Relaxed structures from a DFT study of one added water molecule (whole or as two hydroxyls) in amorphous In-Ga-Zn oxide (In:Ga:Zn = 3:2:1)

They can include metastable forms and reference structures, such as a clean host or a free molecule. Learned potentials proposed many of the starting structures, and made any amorphous part.

A periodic cell (Ga24H2In36O103Zn12), relaxed in r2SCAN:
177
Lattice="13.0706 0 0 0 13.0706 0 0 0 13.0706" pbc="T T T"
In 2.139 12.676 0.019
O 6.983 12.309 0.124
Ga 10.97 2.072 0.243
O 12.089 9.178 0.238
O 10.463 12.133 0.326
Ga 5.469 11.254 0.396
Zn 8.163 2.513 0.714
O 8.778 9.236 0.691
O 10.214 3.682 0.831
In 12.286 11.239 0.785
O 6.253 1.783 0.894
O 0.515 3.212 0.931
O 3.187 1.318 1.029
O 4.452 4.009 1.124
Ga 7.79 5.843 1.061
Zn 4.509 5.95 1.139
Zn 0.598 8.196 1.131
O 3.827 11.733 1.129
In 10.497 8.031 1.248
O 5.896 9.736 1.364
Ga 0.002 5.183 1.506
O 6.399 6.895 1.462
O 9.562 6.109 1.648
O 0.919 12.167 1.619
In 2.505 3.391 1.72
O 7.672 4.13 1.654
Ga 7.138 0.098 1.811
O 11.447 1.298 1.829
In 3.763 9.473 2.044
O 12.339 7.057 2.142
O 1.729 5.364 2.185
O 8.493 1.265 2.296
O 1.646 9.316 2.286
O 8.309 11.68 2.314
Ga 4.084 0.339 2.372
In 10.087 12.8 2.42
In 5.974 3.331 2.499
O 4.036 7.358 2.492
In 7.782 9.73 2.471
Ga 10.109 4.498 2.564
O 11.988 4.466 2.831
O 11.492 11.17 2.78
O 5.716 12.598 2.87
In 12.59 2.445 3.189
O 4.641 1.932 3.306
O 9.814 8.634 3.267
Zn 2.535 6.576 3.446
Ga 1.211 12.353 3.407
O 5.052 4.939 3.549
O 1.618 2.9 3.621
In 5.899 6.903 3.666
O 2.907 13.02 3.767
O 7.205 8.506 3.941
Ga 12.159 6.902 4.01
Ga 11.044 9.846 3.966
O 4.23 10.052 3.989
O 0.007 0.565 4.051
O 9.809 3.498 4.066
O 7.758 5.911 4.143
Ga 1.106 9.422 4.061
Zn 8.78 1.87 4.186
O 12.465 8.732 4.343
Ga 8.935 7.295 4.497
O 9.797 0.168 4.58
O 6.996 2.742 4.587
O 10.557 6.253 4.631
O 1.014 11.098 4.722
Zn 2.392 1.538 4.792
O 2.164 8.13 4.838
In 5.398 11.573 4.759
Zn 1.092 4.318 4.92
Ga 5.466 1.781 4.956
O 0.354 6.106 5.025
Ga 4.368 4.529 5.17
O 2.828 5.514 5.221
O 12.471 3.246 5.344
O 7.344 10.919 5.309
In 11.78 12.696 5.332
Zn 7.459 4.566 5.539
O 10.744 10.785 5.475
O 3.937 2.726 5.622
Zn 3.837 8.897 5.636
O 5.331 7.54 5.709
In 10.743 4.436 5.823
O 5.723 0.27 5.907
O 8.658 8.063 6.137
In 6.785 9.03 6.092
Ga 1.746 6.823 6.177
In 9.001 11.706 6.163
O 5.686 4.827 6.388
O 1.58 1.071 6.525
O 4.905 10.346 6.555
O 11.492 1.284 6.706
Ga 0.092 2.203 6.824
O 8.903 4.483 6.803
O 1.441 3.692 6.951
O 12.596 11.896 7.057
O 3.162 7.68 7.29
O 8.732 0.343 7.392
In 1.504 12.135 7.407
H 1.22 4.494 7.465
In 4.782 6.314 7.541
In 3.439 2.845 7.633
O 11.247 8.205 7.7
In 6.697 0.647 7.798
O 0.883 6.507 7.771
In 11.991 10.094 7.781
O 11.347 4.864 7.989
O 9.755 10.628 7.952
Ga 10.348 1.037 8.057
In 9.217 8.523 8.07
O 5.456 2.264 8.157
O 7.169 9.133 8.213
Ga 4.756 11.051 8.233
Zn 12.105 6.631 8.305
O 1.112 9.899 8.296
O 3.389 12.29 8.275
O 3.719 4.728 8.467
O 13.056 2.141 8.78
In 9.187 4.926 8.836
O 6.134 12.076 8.88
In 1.882 7.934 8.967
H 0.941 2.275 9.072
O 9.972 2.507 9.116
O 2.572 2.328 9.409
O 5.542 6.886 9.365
O 0.993 12.638 9.435
O 8.953 7.039 9.54
O 4.595 9.665 9.494
O 7.308 4.473 9.626
Ga 6.137 8.606 9.601
O 10.791 0.036 9.657
Ga 6.225 3.004 9.66
In 11.832 3.57 9.728
Zn 9.834 11.229 9.779
O 7.214 1.437 9.988
O 11.93 10.405 9.961
In 2.921 0.396 10.105
O 12.716 7.449 10.162
In 0.974 10.691 10.341
In 3.004 4.289 10.373
O 2.451 6.37 10.524
In 9.194 1.173 10.63
O 10.382 4.707 10.589
O 0.59 4.104 10.743
In 12.631 0.303 10.755
O 2.284 9.003 10.769
O 8.481 12.195 10.911
In 6.367 12.677 10.921
O 5.165 3.757 11.018
In 6.22 5.723 10.992
O 9.475 9.587 11.012
In 11.492 8.803 11.216
Ga 3.859 10.119 11.21
O 4.641 0.791 11.296
Ga 8.684 7.797 11.253
O 6.863 8.237 11.31
O 2.775 11.622 11.301
In 0.491 6.092 11.465
O 1.423 1.081 11.718
O 5.494 10.896 11.671
O 12.021 2.116 11.762
Ga 3.048 7.501 11.973
O 0.156 11.763 12.059
Ga 0.884 2.826 12.188
O 10.251 7.368 12.234
O 2.678 3.493 12.293
O 7.995 5.903 12.26
O 4.687 6.533 12.319
In 10.221 5.262 12.507
O 9.319 1.643 12.565
In 4.573 2.396 12.67
In 8.84 11.061 12.688
O 3.9 9.013 12.808
O 12.272 5.497 12.956
O 1.556 7.126 12.97
Zn 5.859 8.224 13.052

A periodic cell (Ga24H2In36O103Zn12), relaxed in HSE06:
177
Lattice="13.0706 0 0 0 13.0706 0 0 0 13.0706" pbc="T T T"
In 2.143 12.677 0.029
Ga 10.958 2.083 0.247
O 12.077 9.174 0.241
O 7.013 12.27 0.181
O 10.434 12.123 0.348
Ga 5.47 11.255 0.402
Zn 8.115 2.469 0.697
O 8.798 9.264 0.706
O 10.218 3.703 0.811
In 12.263 11.235 0.772
O 6.213 1.773 0.888
O 0.537 3.235 0.899
O 3.173 1.325 1.029
Ga 7.786 5.825 1.037
O 4.408 4.005 1.133
Zn 4.515 5.949 1.138
Zn 0.592 8.181 1.123
O 3.84 11.754 1.131
In 10.49 8.022 1.251
O 5.892 9.734 1.363
Ga 0.006 5.166 1.495
O 6.406 6.883 1.457
O 7.632 4.112 1.606
O 9.547 6.103 1.644
O 0.904 12.151 1.591
In 2.482 3.38 1.739
O 11.417 1.322 1.843
Ga 7.146 0.048 1.865
O 12.325 7.05 2.139
In 3.784 9.46 2.064
O 1.725 5.361 2.183
O 8.479 1.249 2.288
O 1.679 9.272 2.28
Ga 4.079 0.35 2.371
O 8.301 11.674 2.448
In 10.084 12.794 2.437
In 5.949 3.329 2.476
Ga 10.123 4.497 2.542
O 4.056 7.355 2.509
In 7.779 9.725 2.457
O 11.994 4.449 2.819
O 11.479 11.161 2.754
O 5.701 12.62 2.912
In 12.547 2.439 3.233
O 4.628 1.947 3.307
O 9.825 8.618 3.265
Zn 2.538 6.578 3.446
Ga 1.19 12.366 3.375
O 1.576 2.898 3.627
O 5.082 4.941 3.553
In 5.92 6.907 3.666
O 2.873 13.048 3.735
O 7.207 8.522 3.936
Ga 11.046 9.846 3.95
O 13.042 0.553 4.032
Ga 12.163 6.91 4.006
Ga 1.111 9.418 4.041
O 4.251 10.069 3.987
O 9.811 3.518 4.052
Zn 8.784 1.884 4.166
O 7.765 5.928 4.159
O 12.469 8.737 4.318
Ga 8.949 7.301 4.499
O 9.817 0.191 4.585
O 6.993 2.742 4.581
O 10.573 6.263 4.652
O 1.001 11.096 4.657
Zn 2.388 1.544 4.792
In 5.415 11.571 4.78
Ga 5.468 1.784 4.944
Zn 1.075 4.323 4.925
O 2.169 8.148 4.853
O 0.375 6.12 5.001
Ga 4.369 4.535 5.159
O 2.835 5.52 5.214
In 11.794 12.67 5.336
O 12.432 3.251 5.377
O 10.722 10.803 5.435
O 7.33 10.93 5.384
Zn 7.449 4.569 5.542
O 3.945 2.731 5.626
Zn 3.85 8.904 5.631
O 5.348 7.553 5.711
In 10.719 4.456 5.826
O 5.719 0.282 5.907
O 8.661 8.07 6.131
In 6.794 9.027 6.096
Ga 1.759 6.83 6.171
In 9.013 11.715 6.155
O 5.669 4.842 6.388
O 1.549 1.052 6.503
O 4.887 10.36 6.564
O 11.525 1.213 6.738
Ga 0.088 2.198 6.822
O 8.899 4.493 6.813
O 1.466 3.68 6.924
O 12.641 11.808 7.01
O 3.178 7.664 7.3
O 8.733 0.331 7.398
H 1.246 4.472 7.443
In 1.493 12.175 7.444
In 4.793 6.321 7.545
In 3.486 2.869 7.636
O 11.251 8.21 7.702
In 6.702 0.648 7.786
O 0.886 6.539 7.76
In 12.023 10.07 7.832
O 9.778 10.627 7.945
O 11.327 4.878 8.002
In 9.23 8.532 8.048
Ga 10.354 1.013 8.068
O 5.491 2.274 8.155
O 7.182 9.124 8.208
Ga 4.744 11.061 8.238
Zn 12.113 6.637 8.318
O 1.121 9.88 8.344
O 3.365 12.285 8.308
O 3.732 4.737 8.473
O 13.063 2.184 8.761
In 9.185 4.951 8.838
O 6.114 12.103 8.873
In 1.9 7.933 8.965
H 0.941 2.308 9.052
O 9.991 2.477 9.123
O 2.589 2.326 9.38
O 5.568 6.888 9.36
O 8.972 7.058 9.527
O 4.62 9.683 9.508
O 0.97 12.643 9.456
O 7.317 4.479 9.624
Ga 6.149 8.611 9.597
O 10.788 0.02 9.679
Ga 6.249 3.003 9.667
In 11.819 3.576 9.72
Zn 9.822 11.221 9.774
O 7.223 1.436 9.997
O 11.948 10.376 9.984
In 2.904 0.408 10.121
O 12.69 7.423 10.191
In 3.013 4.287 10.36
In 0.982 10.688 10.356
O 2.45 6.362 10.518
In 9.195 1.164 10.633
O 10.358 4.68 10.591
O 0.565 4.101 10.746
In 12.619 0.287 10.788
O 2.304 8.996 10.764
O 8.459 12.196 10.914
In 6.355 12.688 10.905
O 5.184 3.756 11.017
In 6.216 5.715 10.984
O 9.487 9.591 11.023
Ga 8.682 7.798 11.239
In 11.491 8.788 11.231
Ga 3.864 10.129 11.216
O 4.637 0.799 11.286
O 6.876 8.27 11.304
O 2.762 11.62 11.314
In 0.504 6.083 11.467
O 1.425 1.068 11.723
O 5.483 10.938 11.677
O 12.026 2.09 11.777
Ga 3.053 7.507 11.962
O 0.134 11.752 12.056
Ga 0.892 2.822 12.17
O 2.691 3.472 12.24
O 7.983 5.916 12.24
O 10.231 7.37 12.242
O 4.69 6.534 12.31
O 9.32 1.665 12.549
In 10.234 5.271 12.493
In 4.556 2.396 12.668
In 8.842 11.054 12.666
O 3.916 9.015 12.798
O 12.274 5.517 12.954
O 1.564 7.126 12.954
Zn 5.859 8.215 13.044

A periodic cell (Ga24H2In36O103Zn12), relaxed in r2SCAN:
177
Lattice="13.0706 0 0 0 13.0706 0 0 0 13.0706" pbc="T T T"
O 6.996 12.318 0.135
Ga 10.962 2.081 0.176
O 12.118 9.242 0.238
O 10.399 12.106 0.314
Ga 5.47 11.285 0.399
Zn 8.179 2.537 0.715
O 8.766 9.222 0.691
In 12.286 11.343 0.719
O 6.273 1.792 0.921
O 0.597 3.132 0.931
O 10.278 3.678 0.894
O 3.222 1.346 1.022
O 4.525 4.047 1.108
Ga 7.844 5.884 1.09
Zn 4.578 5.989 1.142
Zn 0.618 8.279 1.103
O 3.835 11.759 1.137
In 10.518 8.079 1.243
O 5.904 9.762 1.366
Ga 0.034 5.296 1.549
O 6.443 6.935 1.474
O 7.673 4.16 1.616
O 0.947 12.206 1.591
O 11.483 1.196 1.685
In 2.587 3.437 1.676
O 9.632 6.112 1.666
Ga 7.138 0.125 1.817
O 12.368 7.081 2.141
In 3.789 9.514 2.052
O 1.756 5.377 2.23
O 8.517 1.287 2.282
O 1.681 9.332 2.302
Ga 4.087 0.391 2.395
O 8.273 11.696 2.367
In 10.061 12.792 2.39
In 6.01 3.37 2.519
O 4.067 7.391 2.496
In 7.783 9.741 2.47
Ga 10.218 4.518 2.629
O 11.522 11.222 2.745
In 12.78 2.343 2.824
O 12.115 4.398 2.859
O 5.716 12.658 2.9
O 4.644 1.998 3.316
O 9.858 8.66 3.265
Ga 1.242 12.37 3.385
O 5.024 4.979 3.544
Zn 2.563 6.636 3.452
O 1.659 2.913 3.564
In 5.916 6.927 3.681
O 2.903 0.021 3.785
Ga 11.057 9.921 3.942
O 0.043 0.612 3.997
Ga 12.133 7.014 4.021
O 7.245 8.517 3.955
O 4.265 10.089 3.997
O 9.863 3.514 4.107
O 7.76 5.916 4.137
Ga 1.147 9.453 4.076
Zn 8.821 1.893 4.179
O 12.484 8.815 4.329
O 9.786 0.171 4.534
Ga 8.946 7.298 4.494
O 7.013 2.769 4.572
Zn 0.951 4.422 4.612
O 10.566 6.236 4.567
O 1.07 11.136 4.726
Zn 2.321 1.591 4.841
O 2.205 8.147 4.847
In 5.449 11.603 4.774
Ga 5.481 1.8 4.952
O 0.362 6.218 4.975
Ga 4.334 4.542 5.154
O 2.742 5.434 5.248
O 7.386 10.946 5.341
In 11.778 12.786 5.289
O 10.787 10.84 5.466
O 12.655 3.47 5.63
Zn 7.472 4.578 5.556
Zn 3.86 8.937 5.65
O 3.931 2.735 5.653
O 5.356 7.579 5.722
O 5.762 0.307 5.924
In 10.787 4.435 5.876
O 8.687 8.049 6.142
In 6.832 9.058 6.109
Ga 1.758 6.812 6.177
In 9.048 11.751 6.186
O 5.664 4.852 6.359
O 11.386 1.388 6.544
O 1.529 1.188 6.574
O 4.944 10.363 6.558
O 8.922 4.542 6.805
Ga 0.004 2.221 6.974
O 12.601 11.989 7.038
O 3.153 7.681 7.289
O 8.828 0.357 7.438
In 1.524 12.206 7.359
In 4.83 6.372 7.537
In 3.724 2.904 7.69
O 1.272 3.764 7.742
O 11.307 8.231 7.652
In 12.017 10.146 7.739
In 6.812 0.664 7.799
H 1.097 4.756 7.791
O 0.902 6.436 7.776
O 9.796 10.619 7.944
Ga 10.502 1.138 8.1
O 5.709 2.376 8.109
O 11.327 4.912 8.056
In 9.273 8.52 8.068
O 7.225 9.157 8.221
Ga 4.775 11.097 8.219
O 3.425 12.351 8.206
Zn 12.111 6.659 8.325
O 1.116 9.907 8.272
O 3.819 4.795 8.501
H 1.411 3.424 8.652
O 12.607 1.925 8.804
In 9.236 4.926 8.862
O 6.142 12.126 8.875
In 1.867 7.947 8.966
O 9.854 2.546 9.132
O 2.835 2.396 9.434
O 5.586 6.937 9.364
O 1.07 12.641 9.387
O 4.627 9.708 9.483
O 9.025 7.057 9.556
Ga 6.178 8.658 9.606
O 10.777 0.023 9.662
Ga 6.344 3.042 9.712
O 7.367 4.541 9.679
In 11.827 3.559 9.767
Zn 9.869 11.237 9.767
O 11.953 10.402 9.936
In 2.955 0.43 10.072
O 7.203 1.435 10.069
O 12.77 7.459 10.159
In 0.98 10.734 10.329
In 3.139 4.343 10.43
O 2.485 6.392 10.534
In 12.692 0.45 10.574
In 9.19 1.139 10.61
O 10.426 4.731 10.647
O 0.658 4.101 10.691
O 2.294 9.027 10.759
O 8.467 12.165 10.887
In 6.366 12.676 10.929
In 6.272 5.793 11.008
O 9.51 9.578 11.022
O 5.246 3.782 11.054
In 11.536 8.819 11.211
Ga 3.87 10.137 11.2
O 4.644 0.768 11.341
Ga 8.735 7.781 11.277
O 6.902 8.253 11.312
O 2.797 11.642 11.28
In 0.526 6.075 11.454
O 1.491 1.127 11.652
O 5.515 10.886 11.681
O 12.067 2.171 11.754
Ga 3.057 7.533 11.982
O 0.155 11.876 12
Ga 0.93 2.842 12.153
O 2.714 3.546 12.331
O 8.056 5.979 12.284
O 4.71 6.564 12.318
O 10.335 7.376 12.256
O 9.312 1.712 12.521
In 10.276 5.266 12.565
In 8.818 11.024 12.643
In 4.628 2.397 12.675
O 3.907 9.037 12.81
O 12.353 5.43 12.967
O 1.557 7.145 12.976
Zn 5.885 8.264 13.047
In 2.162 12.721 13.05

A periodic cell (Ga24H2In36O103Zn12), relaxed in HSE06:
177
Lattice="13.0706 0 0 0 13.0706 0 0 0 13.0706" pbc="T T T"
Ga 10.944 2.08 0.158
O 12.103 9.245 0.238
O 7.006 12.289 0.17
O 10.37 12.098 0.321
Ga 5.463 11.281 0.402
Zn 8.14 2.505 0.7
O 8.773 9.244 0.705
In 12.263 11.353 0.689
O 6.242 1.781 0.919
O 0.623 3.074 0.915
O 10.271 3.683 0.868
O 3.216 1.348 1.012
O 4.491 4.045 1.118
Ga 7.842 5.871 1.074
Zn 4.583 5.989 1.15
Zn 0.611 8.298 1.094
O 3.843 11.775 1.139
In 10.504 8.078 1.246
O 5.896 9.759 1.367
O 6.449 6.925 1.478
O 0.938 12.194 1.55
O 7.638 4.149 1.577
Ga 0.022 5.338 1.575
O 11.448 1.202 1.67
In 2.569 3.434 1.681
O 9.624 6.099 1.666
Ga 7.135 0.097 1.846
In 3.806 9.497 2.073
O 1.754 5.378 2.2
O 12.352 7.091 2.151
O 8.503 1.274 2.272
O 1.71 9.298 2.305
Ga 4.081 0.399 2.388
O 8.261 11.694 2.448
In 10.053 12.784 2.398
In 5.992 3.368 2.503
O 4.078 7.384 2.524
In 7.772 9.744 2.457
Ga 10.222 4.491 2.597
O 11.506 11.21 2.702
In 12.794 2.317 2.76
O 12.114 4.368 2.837
O 5.704 12.685 2.935
O 4.625 2.015 3.313
O 9.874 8.646 3.264
Ga 1.227 12.377 3.345
Zn 2.551 6.626 3.462
O 1.626 2.926 3.569
O 5.06 4.982 3.555
In 5.934 6.937 3.687
O 2.871 0.051 3.75
O 0.006 0.6 3.944
Ga 11.062 9.929 3.918
Ga 12.128 7.04 4.036
O 7.248 8.538 3.952
O 4.293 10.1 3.996
O 9.832 3.558 4.104
Ga 1.157 9.452 4.068
Zn 8.827 1.909 4.158
O 7.76 5.942 4.173
O 12.49 8.833 4.319
O 9.807 0.197 4.526
Ga 8.954 7.314 4.505
O 7.001 2.768 4.563
Zn 0.889 4.408 4.632
O 10.582 6.272 4.626
O 1.075 11.14 4.665
Zn 2.314 1.6 4.839
In 5.465 11.603 4.786
Ga 5.477 1.798 4.932
O 0.404 6.242 4.916
O 2.212 8.168 4.871
Ga 4.324 4.542 5.137
O 2.743 5.437 5.237
In 11.796 12.781 5.285
O 10.77 10.87 5.415
O 7.375 10.965 5.402
Zn 7.45 4.578 5.567
Zn 3.875 8.942 5.648
O 3.94 2.735 5.667
O 12.593 3.51 5.694
O 5.38 7.589 5.735
O 5.748 0.319 5.924
In 10.742 4.47 5.887
O 8.691 8.08 6.14
In 6.84 9.068 6.119
Ga 1.771 6.813 6.176
In 9.067 11.75 6.175
O 5.622 4.843 6.38
O 1.451 1.165 6.523
O 11.402 1.329 6.577
O 4.938 10.374 6.564
O 8.903 4.559 6.83
Ga 13.05 2.232 6.989
O 12.641 11.9 6.984
O 3.163 7.665 7.302
O 8.816 0.339 7.431
In 1.511 12.262 7.368
In 4.842 6.394 7.544
In 3.877 2.981 7.7
O 1.311 3.735 7.706
O 11.31 8.229 7.665
In 6.813 0.646 7.78
H 1.122 4.706 7.805
O 0.902 6.454 7.766
In 12.047 10.119 7.784
O 9.823 10.614 7.933
Ga 10.476 1.123 8.104
O 5.808 2.395 8.127
O 11.302 4.921 8.087
In 9.285 8.525 8.058
O 7.241 9.16 8.223
Ga 4.759 11.103 8.222
O 3.399 12.345 8.213
Zn 12.119 6.658 8.346
O 1.112 9.865 8.325
O 3.837 4.834 8.537
H 1.544 3.338 8.573
O 12.615 1.94 8.82
In 9.237 4.942 8.882
O 6.111 12.155 8.876
In 1.873 7.933 8.97
O 9.85 2.52 9.142
O 2.87 2.404 9.364
O 5.627 6.943 9.357
O 1.06 12.641 9.389
O 4.648 9.723 9.494
O 9.042 7.071 9.552
Ga 6.194 8.669 9.608
O 10.775 0.012 9.663
O 7.388 4.544 9.716
Ga 6.398 3.031 9.761
In 11.822 3.558 9.769
Zn 9.87 11.221 9.762
O 11.963 10.378 9.957
In 2.946 0.449 10.061
O 7.214 1.421 10.118
O 12.749 7.43 10.196
In 0.986 10.733 10.331
In 3.132 4.335 10.427
O 2.479 6.382 10.544
In 12.687 0.447 10.569
In 9.197 1.113 10.616
O 0.639 4.101 10.712
O 10.41 4.695 10.666
O 2.313 9.019 10.756
O 8.452 12.15 10.886
In 6.354 12.68 10.925
In 6.261 5.791 11.007
O 9.522 9.572 11.035
O 5.255 3.777 11.059
In 11.533 8.804 11.222
Ga 3.87 10.143 11.202
O 4.634 0.78 11.321
Ga 8.731 7.777 11.272
O 6.912 8.285 11.312
O 2.786 11.643 11.279
In 0.536 6.065 11.473
O 1.5 1.118 11.63
O 5.501 10.916 11.685
O 12.069 2.146 11.754
Ga 3.054 7.543 11.978
O 0.135 11.881 11.979
Ga 0.935 2.825 12.141
O 2.722 3.525 12.299
O 8.042 5.999 12.273
O 4.712 6.57 12.317
O 10.322 7.375 12.271
O 9.302 1.719 12.505
In 10.292 5.275 12.562
In 8.816 11.015 12.627
In 4.612 2.392 12.674
O 3.916 9.041 12.806
O 12.362 5.428 12.984
O 1.553 7.163 12.967
Zn 5.883 8.256 13.043
In 2.168 12.724 13.04
